Relaxed structures from a DFT study of C on S's site beside a vacancy of S across the layer in free-standing monolayer 2H-WS2

They can include metastable forms and reference structures, such as a clean host or a free molecule. Learned potentials proposed many of the starting structures, and made any amorphous part.

A slab (CS70W36, charge +2), relaxed in r2SCAN+rVV10:
107
Lattice="19.0199 0 0 -9.5099 16.4717 0 0 0 19" pbc="T T F"
S 6.332 1.829 7.945
S 9.508 1.828 7.936
S 12.686 1.838 7.936
S 15.9 1.843 7.946
S 1.57 4.535 7.949
S -1.585 4.606 7.901
S 7.916 4.571 7.936
S 11.084 4.571 7.93
S 14.251 4.588 7.929
S -3.177 7.339 7.927
S 0.004 7.313 7.947
S 3.166 7.316 7.944
S 6.333 7.314 7.935
S 9.5 7.313 7.927
S 12.671 7.324 7.925
S -4.752 10.067 7.927
S -1.579 10.07 7.935
S 1.589 10.067 7.941
S 4.753 10.065 7.936
S 7.917 10.056 7.93
S 11.095 10.054 7.925
S -6.327 12.795 7.926
S -3.163 12.814 7.935
S 0.007 12.815 7.94
S 3.18 12.818 7.943
S 6.349 12.81 7.935
S 9.515 12.79 7.929
S -7.898 15.54 7.9
S -4.76 15.563 7.947
S -1.583 15.56 7.941
S 1.596 15.561 7.943
S 4.77 15.565 7.948
S 7.957 15.588 7.942
S 3.12 1.838 7.952
S 4.745 4.569 7.953
W 6.342 0.002 9.507
W 9.515 0.003 9.504
W 12.693 0.015 9.506
W 15.86 0.004 9.516
W 4.744 2.731 9.513
W 7.925 2.743 9.503
W 11.092 2.745 9.499
W 1.6 2.764 9.544
W 14.274 2.753 9.496
W -1.62 2.87 9.504
W -0.018 5.468 9.506
W 3.155 5.491 9.512
W 6.337 5.488 9.503
W 9.503 5.489 9.496
W 12.668 5.498 9.491
W 15.828 5.512 9.488
W -1.588 8.241 9.499
W 1.588 8.238 9.507
W 4.754 8.236 9.503
W 7.921 8.229 9.496
W 11.085 8.229 9.491
W 14.258 8.241 9.492
W -3.17 10.98 9.497
W 0.004 10.983 9.503
W 3.176 10.983 9.504
W 6.34 10.977 9.499
W 9.511 10.964 9.49
W 12.682 10.971 9.492
W -4.753 13.72 9.499
W -1.581 13.729 9.503
W 1.591 13.729 9.505
W 4.775 13.728 9.505
W 7.936 13.727 9.494
W 11.103 13.695 9.487
W -9.427 16.371 9.499
W -6.369 16.465 9.507
C -0.092 1.77 9.95
S 3.136 1.833 11.082
S 6.343 1.829 11.07
S 9.513 1.831 11.068
S 12.688 1.846 11.066
S 15.889 1.858 11.07
S -1.612 4.591 11.1
S 1.573 4.55 11.085
S 4.753 4.574 11.065
S 7.923 4.574 11.066
S 11.088 4.577 11.06
S 14.25 4.592 11.053
S -3.181 7.334 11.059
S -0.005 7.315 11.062
S 3.172 7.326 11.069
S 6.339 7.319 11.066
S 9.504 7.316 11.061
S 12.671 7.324 11.057
S -4.757 10.064 11.06
S -1.584 10.069 11.064
S 1.588 10.07 11.069
S 4.758 10.067 11.068
S 7.923 10.058 11.059
S 11.094 10.054 11.057
S -6.335 12.794 11.059
S -3.168 12.81 11.064
S 0.004 12.813 11.068
S 3.18 12.816 11.067
S 6.359 12.808 11.065
S 9.517 12.788 11.052
S -7.928 15.524 11.098
S -4.763 15.554 11.063
S -1.581 15.557 11.069
S 1.595 15.562 11.067
S 4.765 15.561 11.07
S 7.969 15.571 11.071

A slab (CS70W36, charge +2, net moment 2 μB), relaxed in r2SCAN+rVV10:
107
Lattice="19.0199 0 0 -9.5099 16.4717 0 0 0 19" pbc="T T F"
S 3.142 1.828 7.927
S 6.338 1.83 7.93
S 9.509 1.827 7.926
S 12.681 1.83 7.93
S 15.878 1.827 7.928
S -1.57 4.551 7.929
S 1.569 4.556 7.924
S 4.759 4.578 7.93
S 7.928 4.573 7.924
S 11.092 4.572 7.925
S 14.261 4.577 7.932
S -3.171 7.318 7.931
S -0.001 7.309 7.941
S 3.17 7.32 7.929
S 6.339 7.323 7.924
S 9.509 7.32 7.919
S 12.681 7.323 7.925
S -4.753 10.066 7.926
S -1.584 10.062 7.936
S 1.582 10.062 7.935
S 4.751 10.067 7.925
S 7.921 10.063 7.924
S 11.098 10.063 7.924
S -6.341 12.811 7.93
S -3.173 12.812 7.935
S -0.002 12.811 7.933
S 3.171 12.813 7.934
S 6.339 12.809 7.929
S 9.509 12.805 7.93
S -7.938 15.58 7.927
S -4.766 15.561 7.94
S -1.589 15.556 7.935
S 1.587 15.556 7.935
S 4.764 15.562 7.94
S 7.933 15.577 7.923
W 3.155 0.007 9.505
W 6.336 0.005 9.498
W 9.509 0.003 9.496
W 12.682 0.005 9.498
W 15.865 0.005 9.505
W 4.751 2.743 9.49
W 7.927 2.742 9.492
W 11.091 2.742 9.492
W 14.268 2.741 9.492
W 1.631 2.778 9.508
W 17.388 2.77 9.513
W -3.165 5.488 9.492
W 0.001 5.472 9.505
W 3.165 5.489 9.49
W 6.346 5.493 9.487
W 9.51 5.494 9.488
W 12.673 5.493 9.489
W -4.755 8.239 9.493
W -1.59 8.229 9.499
W 1.588 8.23 9.498
W 4.755 8.24 9.491
W 7.928 8.233 9.487
W 11.091 8.232 9.488
W -6.338 10.978 9.492
W -3.174 10.978 9.496
W -0.001 10.982 9.499
W 3.171 10.979 9.496
W 6.336 10.977 9.491
W 9.509 10.973 9.487
W -7.926 13.73 9.49
W -4.763 13.726 9.498
W -1.585 13.725 9.499
W 1.583 13.724 9.499
W 4.761 13.725 9.498
W 7.923 13.728 9.49
W 9.503 16.412 9.508
C 0.006 1.824 10.047
S 4.762 4.58 11.048
S 14.257 4.579 11.049
S 9.509 12.801 11.048
S 3.148 1.847 11.077
S 6.339 1.836 11.058
S 9.509 1.831 11.061
S 12.679 1.836 11.059
S 15.87 1.844 11.079
S -1.588 4.548 11.08
S 1.59 4.55 11.08
S 7.928 4.576 11.053
S 11.091 4.575 11.054
S -3.177 7.316 11.059
S -0.001 7.312 11.062
S 3.176 7.318 11.057
S 6.342 7.322 11.053
S 9.509 7.32 11.055
S 12.677 7.322 11.054
S -4.758 10.065 11.061
S -1.586 10.063 11.061
S 1.585 10.063 11.061
S 4.755 10.065 11.06
S 7.924 10.061 11.053
S 11.095 10.061 11.053
S -6.347 12.807 11.058
S -3.174 12.811 11.061
S -0.001 12.811 11.065
S 3.172 12.811 11.061
S 6.345 12.805 11.057
S -7.952 15.565 11.078
S -4.763 15.56 11.062
S -1.587 15.558 11.061
S 1.585 15.557 11.061
S 4.761 15.559 11.062
S 7.948 15.562 11.081

A slab (CS70W36, charge +2, net moment 4 μB), relaxed in r2SCAN+rVV10:
107
Lattice="19.0199 0 0 -9.5099 16.4717 0 0 0 19" pbc="T T F"
S 3.154 1.808 7.906
S 6.344 1.825 7.917
S 9.511 1.827 7.917
S 12.675 1.832 7.928
S 15.866 1.839 7.945
S 1.562 4.525 7.93
S -1.583 4.564 7.941
S 4.753 4.57 7.916
S 7.928 4.572 7.911
S 11.096 4.575 7.92
S 14.265 4.576 7.942
S -3.174 7.325 7.928
S 0 7.316 7.929
S 3.168 7.312 7.913
S 6.34 7.319 7.908
S 9.512 7.319 7.911
S 12.681 7.32 7.92
S -4.751 10.067 7.918
S -1.583 10.063 7.922
S 1.585 10.063 7.916
S 4.756 10.065 7.909
S 7.926 10.066 7.91
S 11.098 10.064 7.913
S -6.332 12.807 7.919
S -3.167 12.811 7.922
S 0.002 12.81 7.918
S 3.173 12.812 7.917
S 6.347 12.816 7.915
S 9.514 12.814 7.92
S -7.911 15.575 7.907
S -4.754 15.556 7.932
S -1.583 15.554 7.921
S 1.588 15.557 7.921
S 4.759 15.559 7.928
S 7.96 15.598 7.935
W 3.169 0 9.495
W 6.345 0.001 9.485
W 9.51 -0.001 9.482
W 12.678 0.001 9.488
W 1.643 2.719 9.497
W 4.759 2.735 9.474
W 7.928 2.744 9.477
W 11.086 2.745 9.484
W 14.244 2.741 9.505
W -3.177 5.513 9.504
W 0.001 5.495 9.498
W 3.166 5.484 9.476
W 6.341 5.489 9.47
W 9.507 5.492 9.476
W 12.674 5.493 9.488
W -4.76 8.244 9.485
W -1.587 8.237 9.489
W 1.591 8.233 9.479
W 4.755 8.233 9.47
W 7.926 8.234 9.47
W 11.093 8.236 9.476
W -6.337 10.976 9.479
W -3.168 10.981 9.483
W 0.003 10.98 9.48
W 3.175 10.977 9.474
W 6.341 10.98 9.472
W 9.511 10.979 9.473
W -7.911 13.723 9.478
W -4.753 13.721 9.486
W -1.58 13.723 9.483
W 1.587 13.725 9.48
W 4.76 13.722 9.48
W 7.927 13.729 9.481
W -9.451 16.416 9.508
W 6.335 16.467 9.498
W 17.318 2.821 9.57
C -0.044 1.845 9.954
S 6.344 1.833 11.041
S 9.504 1.829 11.045
S 4.76 4.575 11.03
S 7.923 4.577 11.036
S 11.084 4.578 11.045
S 0.009 7.329 11.048
S 3.177 7.314 11.037
S 6.341 7.32 11.031
S 9.506 7.322 11.036
S 12.672 7.328 11.046
S -4.756 10.071 11.046
S -1.581 10.07 11.045
S 1.591 10.065 11.039
S 4.759 10.062 11.034
S 7.925 10.063 11.032
S 11.093 10.064 11.038
S -6.337 12.802 11.043
S -3.165 12.809 11.046
S 0.005 12.809 11.044
S 3.174 12.806 11.038
S 6.347 12.805 11.039
S 9.513 12.804 11.034
S 4.751 15.545 11.048
S -4.747 15.553 11.048
S -1.581 15.554 11.045
S 1.583 15.552 11.045
S 3.164 1.84 11.067
S 12.656 1.828 11.056
S 15.818 1.805 11.091
S 1.583 4.54 11.052
S -1.582 4.619 11.094
S 14.249 4.585 11.059
S -3.18 7.344 11.056
S -7.925 15.549 11.074
S 7.946 15.572 11.056

A slab (CS70W36), relaxed in r2SCAN+rVV10:
107
Lattice="19.0199 0 0 -9.5099 16.4717 0 0 0 19" pbc="T T F"
S 3.137 1.827 7.93
S 6.336 1.826 7.929
S 9.51 1.826 7.934
S 12.683 1.826 7.927
S 15.883 1.827 7.928
S -1.566 4.548 7.929
S 1.566 4.548 7.93
S 4.751 4.573 7.93
S 7.924 4.572 7.927
S 11.095 4.572 7.926
S 14.268 4.573 7.928
S -3.165 7.319 7.928
S 0 7.303 7.944
S 3.165 7.319 7.929
S 6.337 7.321 7.927
S 9.51 7.32 7.926
S 12.683 7.321 7.926
S -4.752 10.067 7.934
S -1.583 10.062 7.94
S 1.583 10.062 7.94
S 4.752 10.067 7.934
S 7.923 10.067 7.926
S 11.097 10.068 7.926
S -6.338 12.816 7.929
S -3.172 12.814 7.94
S 0 12.81 7.943
S 3.171 12.813 7.939
S 6.338 12.815 7.928
S 9.51 12.815 7.93
S -7.938 15.586 7.93
S -4.769 15.564 7.945
S -1.589 15.556 7.94
S 1.588 15.556 7.939
S 4.769 15.564 7.943
S 7.939 15.586 7.929
W 3.147 0.013 9.506
W 6.335 0.004 9.5
W 9.51 -0.001 9.499
W 12.685 0.004 9.499
W 15.873 0.013 9.504
W 1.594 2.75 9.507
W 4.75 2.737 9.487
W 7.921 2.744 9.493
W 11.099 2.744 9.492
W 14.27 2.738 9.485
W 17.426 2.75 9.505
W -3.162 5.489 9.486
W 0 5.462 9.505
W 3.161 5.489 9.487
W 6.34 5.49 9.488
W 9.51 5.489 9.488
W 12.679 5.49 9.487
W -4.752 8.232 9.492
W -1.587 8.228 9.5
W 1.587 8.228 9.5
W 4.752 8.232 9.493
W 7.923 8.236 9.488
W 11.096 8.236 9.488
W -6.341 10.984 9.493
W -3.17 10.98 9.5
W 0 10.978 9.503
W 3.17 10.981 9.499
W 6.341 10.985 9.492
W 9.51 10.98 9.487
W -7.921 13.734 9.487
W -4.762 13.728 9.5
W -1.587 13.727 9.503
W 1.587 13.727 9.503
W 4.762 13.728 9.499
W 7.921 13.734 9.486
W 9.51 16.46 9.507
C 0 1.829 10.197
S 4.753 4.574 11.044
S 14.267 4.573 11.043
S 9.51 7.32 11.049
S 9.51 12.813 11.044
S 6.334 1.835 11.06
S 9.511 1.833 11.056
S 12.687 1.835 11.058
S 3.139 1.851 11.074
S 15.881 1.851 11.072
S -1.589 4.536 11.072
S 1.588 4.537 11.074
S 7.924 4.576 11.052
S 11.096 4.576 11.051
S -3.171 7.311 11.059
S 0 7.306 11.06
S 3.171 7.312 11.06
S 6.341 7.319 11.052
S 12.679 7.318 11.052
S -4.758 10.063 11.056
S -1.587 10.06 11.063
S 1.587 10.061 11.063
S 4.758 10.064 11.056
S 7.926 10.066 11.052
S 11.093 10.065 11.052
S -6.348 12.813 11.06
S -3.175 12.812 11.064
S 0 12.811 11.064
S 3.175 12.812 11.063
S 6.348 12.814 11.059
S -7.959 15.572 11.074
S -4.767 15.563 11.061
S -1.588 15.56 11.063
S 1.589 15.56 11.062
S 4.767 15.563 11.058
S 7.958 15.572 11.073

A slab (CS70W36, charge +1, net moment 1 μB), relaxed in r2SCAN+rVV10:
107
Lattice="19.0199 0 0 -9.5099 16.4717 0 0 0 19" pbc="T T F"
S 3.126 1.832 7.938
S 6.334 1.828 7.934
S 9.509 1.827 7.933
S 12.686 1.831 7.933
S 15.896 1.834 7.94
S 1.568 4.549 7.932
S -1.574 4.576 7.916
S 4.749 4.572 7.937
S 7.921 4.571 7.929
S 11.092 4.571 7.927
S 14.262 4.578 7.929
S -3.17 7.328 7.927
S 0.001 7.309 7.943
S 3.166 7.32 7.933
S 6.336 7.318 7.928
S 9.506 7.316 7.924
S 12.678 7.322 7.924
S -4.752 10.067 7.929
S -1.582 10.067 7.936
S 1.586 10.066 7.938
S 4.752 10.066 7.932
S 7.92 10.062 7.925
S 11.097 10.061 7.923
S -6.334 12.806 7.925
S -3.168 12.814 7.936
S 0.003 12.813 7.94
S 3.175 12.816 7.94
S 6.343 12.812 7.93
S 9.511 12.802 7.926
S -7.919 15.565 7.915
S -4.765 15.563 7.943
S -1.587 15.558 7.939
S 1.592 15.559 7.941
S 4.768 15.564 7.944
S 7.943 15.585 7.932
W 3.146 0.001 9.504
W 6.336 0.004 9.501
W 9.512 0.001 9.501
W 12.689 0.009 9.502
W 15.865 0.005 9.511
W 4.745 2.735 9.495
W 7.923 2.743 9.496
W 11.096 2.744 9.495
W 14.275 2.743 9.492
W -1.602 2.808 9.509
W 1.594 2.767 9.518
W -3.175 5.5 9.486
W -0.007 5.466 9.503
W 3.161 5.492 9.494
W 6.339 5.489 9.492
W 9.507 5.488 9.49
W 12.676 5.493 9.488
W -4.756 8.236 9.491
W -1.587 8.236 9.498
W 1.588 8.234 9.501
W 4.754 8.234 9.495
W 7.923 8.232 9.489
W 11.092 8.232 9.488
W -6.34 10.978 9.49
W -3.171 10.981 9.497
W 0.002 10.981 9.501
W 3.173 10.982 9.5
W 6.34 10.98 9.493
W 9.511 10.972 9.486
W -7.92 13.716 9.484
W -4.759 13.725 9.497
W -1.585 13.728 9.502
W 1.588 13.728 9.503
W 4.767 13.728 9.501
W 7.928 13.729 9.488
W 9.542 16.413 9.502
C -0.038 1.791 10.096
S 14.26 4.582 11.048
S 9.513 12.8 11.045
S 3.134 1.844 11.071
S 6.336 1.834 11.062
S 9.51 1.832 11.06
S 12.687 1.84 11.061
S 15.887 1.852 11.071
S 1.583 4.547 11.076
S -1.598 4.564 11.085
S 4.753 4.574 11.05
S 7.924 4.575 11.056
S 11.093 4.576 11.054
S -3.175 7.323 11.058
S -0.002 7.311 11.059
S 3.172 7.319 11.061
S 6.341 7.319 11.055
S 9.508 7.318 11.053
S 12.676 7.321 11.053
S -4.758 10.064 11.056
S -1.586 10.066 11.062
S 1.587 10.065 11.064
S 4.758 10.065 11.059
S 7.925 10.061 11.053
S 11.094 10.06 11.052
S -6.343 12.805 11.057
S -3.172 12.811 11.062
S 0.001 12.812 11.065
S 3.177 12.813 11.063
S 6.353 12.81 11.06
S -7.946 15.549 11.083
S -4.765 15.558 11.06
S -1.586 15.559 11.064
S 1.591 15.561 11.064
S 4.765 15.56 11.065
S 7.962 15.567 11.074

A slab (CS70W36), relaxed in HSE06:
107
Lattice="18.9535 0 0 -9.4768 16.4142 0 0 0 19" pbc="T T F"
S 3.128 1.82 7.934
S 6.314 1.819 7.934
S 9.477 1.82 7.939
S 12.639 1.819 7.934
S 15.826 1.82 7.934
S -1.561 4.534 7.934
S 1.561 4.534 7.934
S 4.735 4.557 7.935
S 7.897 4.556 7.931
S 11.057 4.556 7.931
S 14.218 4.557 7.934
S -3.154 7.294 7.934
S 3.154 7.294 7.934
S 6.315 7.296 7.931
S 9.477 7.295 7.931
S 12.639 7.296 7.931
S -4.735 10.032 7.939
S -1.577 10.027 7.945
S 1.577 10.027 7.945
S 4.735 10.032 7.939
S 7.895 10.033 7.931
S 11.058 10.033 7.931
S -6.316 12.771 7.934
S -3.161 12.769 7.945
S 0 12.766 7.948
S 3.161 12.769 7.945
S 6.316 12.771 7.934
S 9.477 12.77 7.935
S -7.91 15.53 7.934
S -1.583 15.502 7.945
S 1.583 15.502 7.945
S 7.91 15.53 7.934
S 0 7.277 7.95
S -4.753 15.511 7.95
S 4.754 15.511 7.95
W 3.134 0.014 9.506
W 6.313 0.004 9.501
W 9.477 -0.001 9.501
W 12.641 0.004 9.501
W 15.819 0.014 9.506
W 1.586 2.739 9.507
W 4.733 2.729 9.487
W 7.893 2.735 9.493
W 11.06 2.735 9.493
W 14.22 2.729 9.488
W 17.368 2.739 9.507
W 0 5.442 9.506
W -3.151 5.47 9.487
W 3.151 5.47 9.487
W 6.318 5.471 9.488
W 9.477 5.469 9.488
W 12.635 5.471 9.488
W -4.736 8.203 9.493
W -1.581 8.2 9.501
W 1.581 8.2 9.501
W 4.736 8.203 9.493
W 7.896 8.207 9.488
W 11.058 8.207 9.488
W -6.319 10.946 9.493
W -3.159 10.942 9.501
W 0 10.939 9.504
W 3.159 10.942 9.501
W 6.319 10.946 9.493
W 9.477 10.942 9.488
W -7.894 13.686 9.487
W -4.745 13.68 9.501
W -1.582 13.679 9.504
W 1.582 13.679 9.504
W 4.745 13.68 9.501
W 7.894 13.686 9.487
W 9.477 16.406 9.507
C 0 1.823 10.212
S 4.737 4.558 11.04
S 7.897 4.561 11.048
S 11.057 4.561 11.048
S 14.216 4.558 11.04
S 6.319 7.293 11.048
S 9.477 7.295 11.045
S 12.635 7.293 11.048
S 7.899 10.03 11.048
S 11.054 10.03 11.047
S 9.477 12.768 11.04
S 3.129 1.847 11.069
S 6.311 1.829 11.055
S 9.477 1.827 11.052
S 12.642 1.829 11.055
S 15.825 1.848 11.069
S -1.585 4.52 11.069
S 1.585 4.521 11.069
S -3.161 7.286 11.055
S 0 7.28 11.056
S 3.161 7.286 11.055
S -4.742 10.028 11.052
S -1.581 10.026 11.06
S 1.581 10.025 11.06
S 4.742 10.028 11.052
S -6.326 12.769 11.055
S -3.164 12.767 11.06
S 0 12.766 11.061
S 3.164 12.767 11.06
S 6.326 12.769 11.055
S -7.933 15.516 11.069
S -4.751 15.509 11.056
S -1.583 15.506 11.06
S 1.583 15.506 11.06
S 4.751 15.509 11.056
S 7.933 15.516 11.069

A slab (CS70W36, charge -1, net moment 1 μB), relaxed in r2SCAN+rVV10:
107
Lattice="19.0199 0 0 -9.5099 16.4717 0 0 0 19" pbc="T T F"
S 3.157 1.818 7.922
S 6.343 1.823 7.924
S 9.51 1.825 7.928
S 12.677 1.824 7.925
S 15.864 1.824 7.925
S -1.577 4.522 7.939
S 1.573 4.518 7.937
S 4.75 4.566 7.932
S 7.924 4.571 7.921
S 11.096 4.571 7.922
S 14.269 4.568 7.935
S -3.165 7.31 7.923
S 0 7.297 7.933
S 3.164 7.309 7.921
S 6.337 7.318 7.917
S 9.51 7.321 7.916
S 12.683 7.319 7.919
S -4.752 10.067 7.92
S -1.583 10.059 7.924
S 1.583 10.059 7.923
S 4.753 10.066 7.919
S 7.923 10.072 7.91
S 11.098 10.072 7.911
S -6.336 12.823 7.913
S -3.169 12.813 7.926
S 0 12.809 7.928
S 3.169 12.813 7.924
S 6.338 12.824 7.911
S 9.511 12.828 7.91
S -7.929 15.608 7.913
S -4.76 15.563 7.936
S -1.586 15.554 7.93
S 1.586 15.554 7.93
S 4.762 15.565 7.934
S 7.936 15.61 7.914
W 0.006 0.035 9.478
W 3.164 0.012 9.5
W 6.343 0 9.495
W 12.678 0 9.493
W 15.858 0.013 9.499
W 1.64 2.726 9.53
W 4.765 2.73 9.488
W 7.925 2.742 9.488
W 11.095 2.742 9.488
W 14.254 2.731 9.491
W 17.375 2.736 9.538
W -3.162 5.488 9.492
W -0.001 5.465 9.499
W 3.161 5.485 9.489
W 6.341 5.49 9.482
W 9.51 5.49 9.481
W 12.678 5.491 9.484
W -4.752 8.234 9.482
W -1.586 8.228 9.488
W 1.586 8.227 9.486
W 4.752 8.233 9.48
W 7.924 8.241 9.474
W 11.096 8.241 9.475
W -6.341 10.991 9.476
W -3.169 10.98 9.484
W 0 10.975 9.487
W 3.169 10.98 9.483
W 6.342 10.991 9.474
W 9.51 10.99 9.468
W -7.921 13.747 9.466
W -4.757 13.727 9.487
W -1.585 13.724 9.491
W 1.586 13.724 9.49
W 4.758 13.728 9.485
W 7.922 13.748 9.466
W 0 16.467 9.492
C -0.003 1.863 10.198
S 4.757 4.575 11.042
S 7.926 4.578 11.045
S 11.093 4.578 11.046
S 14.262 4.575 11.045
S 0.001 7.308 11.047
S 3.171 7.315 11.049
S 6.342 7.324 11.04
S 9.509 7.327 11.037
S 12.677 7.325 11.042
S -4.76 10.069 11.041
S -1.586 10.06 11.048
S 1.587 10.06 11.046
S 4.76 10.068 11.039
S 7.928 10.075 11.033
S 11.091 10.075 11.034
S -6.352 12.821 11.041
S -3.173 12.808 11.05
S 3.174 12.808 11.048
S 6.353 12.822 11.04
S 9.51 12.826 11.02
S 7.965 15.588 11.048
S 3.174 1.835 11.087
S 6.347 1.828 11.058
S 9.51 1.829 11.051
S 12.672 1.828 11.058
S 15.841 1.832 11.09
S -1.578 4.563 11.08
S 1.577 4.556 11.075
S -3.172 7.318 11.052
S 0.001 12.805 11.05
S -7.965 15.586 11.05
S -4.758 15.554 11.055
S -1.584 15.552 11.055
S 1.585 15.552 11.055
S 4.759 15.554 11.053

A slab (CS70W36, charge -1, net moment 1 μB), relaxed in HSE06:
107
Lattice="18.9535 0 0 -9.4768 16.4142 0 0 0 19" pbc="T T F"
S 3.149 1.811 7.924
S 6.321 1.816 7.927
S 9.477 1.818 7.931
S 12.633 1.818 7.929
S 15.806 1.818 7.93
S -1.574 4.507 7.944
S 1.57 4.503 7.94
S 4.734 4.551 7.934
S 7.897 4.555 7.924
S 11.057 4.556 7.926
S 14.219 4.552 7.939
S -3.155 7.284 7.927
S -0.001 7.27 7.937
S 3.153 7.283 7.924
S 6.315 7.293 7.919
S 9.477 7.295 7.919
S 12.639 7.293 7.922
S -4.736 10.031 7.924
S -1.578 10.023 7.928
S 1.578 10.023 7.926
S 4.736 10.031 7.921
S 7.895 10.036 7.913
S 11.059 10.036 7.914
S -6.315 12.779 7.916
S -3.158 12.768 7.929
S 0 12.764 7.931
S 3.159 12.768 7.927
S 6.316 12.78 7.915
S 9.477 12.783 7.913
S -4.744 15.509 7.939
S -1.58 15.5 7.933
S 1.581 15.5 7.933
S 4.745 15.511 7.938
S -7.9 15.553 7.916
S 7.907 15.555 7.918
W 0.006 0.04 9.477
W 3.153 0.012 9.499
W 6.321 0 9.493
W 12.633 0 9.493
W 15.802 0.013 9.499
W 1.632 2.714 9.53
W 4.749 2.722 9.486
W 7.897 2.732 9.486
W 11.055 2.733 9.487
W 14.203 2.722 9.491
W 17.314 2.726 9.541
W 0 5.445 9.499
W -3.153 5.469 9.493
W 3.151 5.465 9.488
W 6.32 5.471 9.48
W 9.476 5.471 9.479
W 12.633 5.472 9.484
W -4.736 8.206 9.481
W -1.581 8.199 9.487
W 1.58 8.198 9.485
W 4.736 8.204 9.478
W 7.896 8.212 9.472
W 11.057 8.212 9.474
W -3.158 10.941 9.483
W 0 10.937 9.485
W 3.158 10.941 9.481
W -6.32 10.952 9.474
W 6.32 10.952 9.472
W 9.477 10.951 9.466
W -7.894 13.699 9.465
W -4.74 13.68 9.486
W -1.58 13.675 9.489
W 1.58 13.676 9.488
W 4.741 13.68 9.484
W 7.896 13.7 9.465
W 0 16.409 9.491
C -0.003 1.859 10.214
S 9.476 1.823 11.045
S 4.741 4.559 11.036
S 7.898 4.562 11.039
S 11.053 4.562 11.04
S 14.21 4.56 11.041
S -3.161 7.294 11.046
S 0.001 7.282 11.041
S 3.161 7.29 11.042
S 6.32 7.299 11.033
S 9.476 7.302 11.03
S 12.632 7.3 11.036
S -4.744 10.034 11.035
S -1.58 10.025 11.042
S 1.582 10.024 11.04
S 4.744 10.033 11.032
S 7.9 10.039 11.027
S 11.052 10.04 11.028
S -6.33 12.777 11.035
S -3.162 12.763 11.044
S 0.001 12.76 11.044
S 3.163 12.763 11.042
S 6.331 12.777 11.033
S 9.477 12.781 11.015
S -7.939 15.531 11.043
S -4.741 15.5 11.049
S -1.578 15.497 11.05
S 1.579 15.497 11.049
S 4.742 15.5 11.047
S 7.94 15.533 11.042
S 3.168 1.83 11.082
S 6.325 1.822 11.051
S 12.626 1.821 11.053
S 15.781 1.825 11.087
S 1.573 4.541 11.069
S -1.573 4.551 11.076

A slab (CS70W36, charge -2, net moment 2 μB), relaxed in r2SCAN+rVV10:
107
Lattice="19.0199 0 0 -9.5099 16.4717 0 0 0 19" pbc="T T F"
S 3.131 1.829 7.928
S 6.334 1.824 7.921
S 9.51 1.826 7.923
S 12.686 1.824 7.921
S 15.889 1.829 7.928
S -1.565 4.541 7.928
S 1.565 4.541 7.928
S 4.742 4.567 7.934
S 7.921 4.571 7.92
S 11.099 4.571 7.92
S 14.278 4.567 7.934
S -3.162 7.318 7.921
S 0 7.309 7.936
S 3.162 7.318 7.921
S 6.335 7.319 7.92
S 9.51 7.32 7.919
S 12.685 7.319 7.92
S -4.752 10.067 7.923
S -1.583 10.064 7.924
S 1.583 10.065 7.924
S 4.752 10.067 7.923
S 7.924 10.071 7.92
S 11.096 10.071 7.92
S -6.338 12.819 7.921
S -3.17 12.813 7.924
S 0 12.811 7.925
S 3.17 12.813 7.924
S 6.338 12.819 7.921
S 9.51 12.826 7.934
S -7.944 15.59 7.928
S -4.764 15.562 7.935
S -1.587 15.554 7.924
S 1.587 15.554 7.924
S 4.765 15.562 7.936
S 7.944 15.59 7.928
W 3.162 0.004 9.501
W 15.859 0.004 9.502
W 4.753 2.729 9.487
W 7.922 2.74 9.482
W 11.098 2.74 9.482
W 14.267 2.729 9.488
W 1.618 2.764 9.531
W 17.402 2.763 9.532
W -3.155 5.496 9.488
W 0 5.48 9.502
W 3.155 5.496 9.487
W 6.337 5.488 9.482
W 9.51 5.487 9.479
W 12.683 5.488 9.482
W -4.749 8.235 9.483
W -1.585 8.237 9.489
W 1.585 8.237 9.489
W 4.75 8.235 9.482
W 7.922 8.237 9.479
W 11.098 8.237 9.479
W -6.338 10.986 9.482
W -3.167 10.982 9.485
W 0 10.981 9.487
W 3.167 10.982 9.485
W 6.338 10.986 9.482
W 9.51 10.984 9.482
W -7.912 13.735 9.487
W -4.753 13.725 9.489
W -1.585 13.726 9.486
W 1.585 13.726 9.487
W 4.753 13.725 9.489
W 7.912 13.735 9.488
W 9.51 16.433 9.531
W -3.168 16.47 9.489
W 0 16.467 9.485
W 3.168 16.47 9.489
C 0.001 1.829 10.175
S 9.51 1.829 11.043
S 4.751 4.572 11.039
S 7.924 4.574 11.041
S 11.096 4.574 11.041
S 14.269 4.572 11.039
S 6.339 7.32 11.041
S 9.51 7.32 11.038
S 12.681 7.32 11.041
S -4.754 10.066 11.043
S -1.585 10.067 11.049
S 1.585 10.067 11.049
S 4.754 10.066 11.043
S 7.924 10.067 11.041
S 11.096 10.067 11.041
S -3.168 12.81 11.049
S 0 12.811 11.048
S 3.168 12.81 11.049
S 9.51 12.815 11.039
S -1.583 15.555 11.049
S 1.584 15.555 11.049
S 3.164 1.825 11.08
S 6.34 1.828 11.051
S 12.68 1.828 11.052
S 15.856 1.825 11.081
S -1.578 4.572 11.081
S 1.578 4.572 11.081
S -3.169 7.321 11.052
S 0 7.32 11.052
S 3.169 7.321 11.051
S -6.338 12.811 11.051
S 6.338 12.811 11.052
S -7.923 15.563 11.081
S -4.755 15.556 11.052
S 4.755 15.556 11.052
S 7.924 15.563 11.081
